Relaxed crystal structures

Mn3Co4Sn (Im-3m), relaxed in r2SCAN:
{"group": "Im-3m", "cell": {"a": 5.829}, "sites": [["Co", "8c", 0.25, 0.25, 0.25], ["Mn", "6b", 0, 0.5, 0.5], ["Sn", "2a", 0, 0, 0]]}

La2Co9Ni8 (R-3m), relaxed in r2SCAN:
{"group": "R-3m", "cell": {"a": 8.443, "c": 11.942}, "sites": [["La", "6c", 0, 0, 0.3472], ["Ni", "6c", 0, 0, 0.1015], ["Co", "9d", 0.5, 0, 0.5], ["Co", "18f", 0.2758, 0, 0], ["Ni", "18h", 0.5044, 0.4956, 0.1495]]}
